Relaxed structures: Pm-3m RbCaF3(100) on I4/mmm Ca4P2O(001)

1 cell of RbCaF3(100) on 1 of Ca4P2O(001), with [001] along [010]; the film is strained by +1.0% and +1.0% in the plane and −0.1% along its normal. The learned potential PET-MAD placed the film on the substrate, for up to three pairs of terminations. DFT then relaxed up to 6 Å on each side of the interface, with the rest of the substrate held and the rest of the film rigid, and the same atoms of each slab alone.

The interface (17 Ca, 15 F, 3 O, 6 P and 5 Rb atoms), relaxed in r2SCAN+rVV10:
46
Lattice="4.4829 0 0 0 4.4829 0 0 0 56" pbc="T T F"
Ca 0.003 0.005 6.867
P 2.236 2.239 7.316
O 4.482 4.481 9.336
Ca 4.48 2.241 9.38
Ca 2.239 4.482 9.377
P 2.241 2.241 11.437
Ca 0 0 11.996
Ca 2.241 2.241 14.299
P 0 0 14.859
Ca 2.241 0 16.9
Ca 0 2.241 16.9
O 2.241 2.241 16.9
P 0 0 18.941
Ca 2.241 2.241 19.5
Ca 0 0 21.804
P 2.241 2.241 22.363
Ca 0.001 2.248 24.416
Ca 2.236 4.482 24.416
O 4.477 0.006 24.475
P 2.255 2.228 26.392
Ca 4.412 0.07 27.077
F 0.298 1.595 29.197
Ca 2.515 1.989 29.165
F 2.93 4.205 29.172
F 2.429 2.08 31.396
Rb 0.21 4.29 31.452
F 0.202 2.061 33.601
Ca 2.443 2.061 33.601
F 2.443 4.302 33.601
F 2.443 2.061 35.817
Rb 0.202 4.302 35.817
F 0.202 2.061 38.033
Ca 2.443 2.061 38.033
F 2.443 4.302 38.033
F 2.443 2.061 40.249
Rb 0.202 4.302 40.249
F 0.202 2.061 42.465
Ca 2.443 2.061 42.465
F 2.443 4.302 42.465
Rb 0.196 4.298 44.638
F 2.445 2.064 44.672
F 0.199 2.057 46.862
Ca 2.439 2.059 46.897
F 2.441 4.303 46.858
Rb 0.202 4.301 48.852
F 2.441 2.065 49.09

The strained slab of Pm-3m RbCaF3(100) alone (5 Ca, 15 F and 5 Rb atoms), relaxed in r2SCAN+rVV10:
25
Lattice="4.4829 0 0 0 4.4829 0 0 0 33.6" pbc="T T F"
F 0.158 2.115 6.891
Ca 2.399 2.115 6.878
F 2.399 4.356 6.889
F 2.4 2.115 9.027
Rb 0.159 4.358 8.995
F 0.16 2.115 11.237
Ca 2.401 2.115 11.237
F 2.401 4.357 11.237
F 2.401 2.115 13.453
Rb 0.16 4.357 13.453
F 0.16 2.115 15.669
Ca 2.401 2.115 15.669
F 2.401 4.357 15.669
F 2.401 2.115 17.885
Rb 0.16 4.357 17.885
F 0.16 2.115 20.101
Ca 2.401 2.115 20.101
F 2.401 4.357 20.101
F 2.403 2.119 22.309
Rb 0.154 4.353 22.274
F 0.157 2.111 24.499
Ca 2.397 2.114 24.534
F 2.399 4.357 24.494
Rb 0.159 4.356 26.489
F 2.399 2.12 26.727

The interface (17 Ca, 15 F, 3 O, 6 P and 5 Rb atoms), relaxed in r2SCAN+rVV10:
46
Lattice="4.4829 0 0 0 4.4829 0 0 0 56" pbc="T T F"
Ca 0.003 0.005 6.811
P 2.236 2.239 7.26
Ca 4.48 2.241 9.324
Ca 2.239 4.482 9.321
O 4.482 4.481 9.28
P 2.241 2.241 11.381
Ca 0 0 11.94
Ca 2.241 2.241 14.244
P 0 0 14.803
Ca 2.241 0 16.844
Ca 0 2.241 16.844
O 2.241 2.241 16.844
P 0 0 18.885
Ca 2.241 2.241 19.444
Ca 0 0 21.748
P 2.241 2.241 22.307
O 0 0.001 24.391
Ca 2.242 0.001 24.357
Ca 0 2.243 24.357
P 2.242 2.242 26.397
Ca 0.002 0.005 26.928
F 0.002 0.005 29.228
Rb 2.25 2.257 29.617
Ca 0.006 0.014 31.47
F 2.248 0.016 31.559
F 0.008 2.255 31.559
F 0.007 0.008 33.686
Rb 2.243 2.26 33.722
Ca 0.005 0.011 35.886
F 2.246 0.011 35.886
F 0.005 2.253 35.886
F 0.005 0.011 38.102
Rb 2.246 2.253 38.102
Ca 0.005 0.011 40.318
F 2.246 0.011 40.318
F 0.005 2.253 40.318
F 0.005 0.011 42.534
Rb 2.246 2.253 42.534
Ca 0.005 0.011 44.75
F 2.246 0.011 44.75
F 0.005 2.253 44.75
F 0.005 0.012 46.966
Rb 2.243 2.253 46.991
Ca 0.002 0.009 49.116
F 2.243 0.009 49.115
F 4.48 2.251 49.121

The strained slab of Pm-3m RbCaF3(100) alone (5 Ca, 15 F and 5 Rb atoms), relaxed in r2SCAN+rVV10:
25
Lattice="4.4829 0 0 0 4.4829 0 0 0 33.6" pbc="T T F"
F 4.447 0.048 6.882
Rb 2.268 2.282 7.109
Ca 0.002 0.043 9.066
F 2.242 0.039 9.11
F 0.007 2.284 9.111
F 4.482 0.043 11.293
Rb 2.238 2.291 11.327
Ca 0 0.045 13.496
F 2.241 0.045 13.496
F 0 2.287 13.496
F 0 0.045 15.712
Rb 2.241 2.287 15.712
Ca 0 0.045 17.928
F 2.241 0.045 17.928
F 0 2.287 17.928
F 0 0.045 20.144
Rb 2.241 2.287 20.144
Ca 0 0.045 22.36
F 2.241 0.045 22.36
F 0 2.287 22.36
F 0 0.046 24.576
Rb 2.238 2.287 24.601
F 2.239 0.043 26.725
Ca 4.48 0.043 26.726
F 4.475 2.285 26.731
